Relaxed surfaces of CoCd2B2F14 (P-3)

Miller indices refer to the conventional cell with roughly a = 4.9 Å, c = 10.8 Å. A slab's termination, or an adsorbate's site, needn't be the most stable one. Unless it was free, the lattice is the bulk crystal's, which may come from another functional.

A (0001) slab (2 B, 2 Cd, 1 Co and 14 F atoms, net moment 1 μB), relaxed in r2SCAN+rVV10:
19
Lattice="4.9357 0 0 -2.4678 4.2744 0 0 0 25.0674" pbc="T T F"
F 0 2.85 7.099
B 0 2.85 8.426
F 0.657 1.699 8.973
F -1.325 2.856 8.973
F 0.668 3.994 8.973
Cd 2.468 1.425 10.251
F -0.629 1.313 11.507
F 1.645 3.073 11.507
F -1.016 4.162 11.507
Co 0 0 12.534
F 3.484 0.112 13.56
F 0.823 1.201 13.56
F 3.097 2.961 13.56
Cd 0 2.85 14.816
F 1.8 0.281 16.094
F 3.793 1.419 16.094
F 1.811 2.575 16.094
B 2.468 1.425 16.641
F 2.468 1.425 17.968

A (0001) slab (4 B, 4 Cd, 2 Co and 28 F atoms, net moment 2 μB), relaxed in r2SCAN+rVV10 with the first 20 atoms held:
38
Lattice="4.9357 0 0 -2.4678 4.2744 0 0 0 35.717" pbc="T T F"
Co 0 0 12.534
F 3.475 0.046 13.558
F 0.771 1.242 13.558
F 3.158 2.986 13.558
Cd 0 2.85 14.895
F 1.663 0.379 15.998
F 3.776 1.251 15.998
F 1.965 2.645 15.998
B 2.468 1.425 16.526
F 0 2.85 17.84
F 2.468 1.425 17.877
B 0 2.85 19.191
F 0.503 1.629 19.719
F -1.308 3.024 19.719
F 0.805 3.896 19.719
Cd 2.468 1.425 20.822
F -0.69 1.288 22.159
F 1.697 3.033 22.159
F -1.007 4.228 22.159
Co 0 0 23.183
F 0 2.85 7.083
B 0 2.85 8.411
F 0.644 1.693 8.958
F -1.324 2.87 8.958
F 0.68 3.986 8.958
Cd 2.468 1.425 10.22
F -0.663 1.294 11.507
F 1.679 3.053 11.507
F -1.016 4.202 11.507
F 3.483 0.072 24.21
F 0.789 1.222 24.21
F 3.131 2.98 24.21
Cd 0 2.85 25.497
F 1.788 0.289 26.759
F 3.792 1.404 26.759
F 1.824 2.581 26.759
B 2.468 1.425 27.306
F 2.468 1.425 28.634
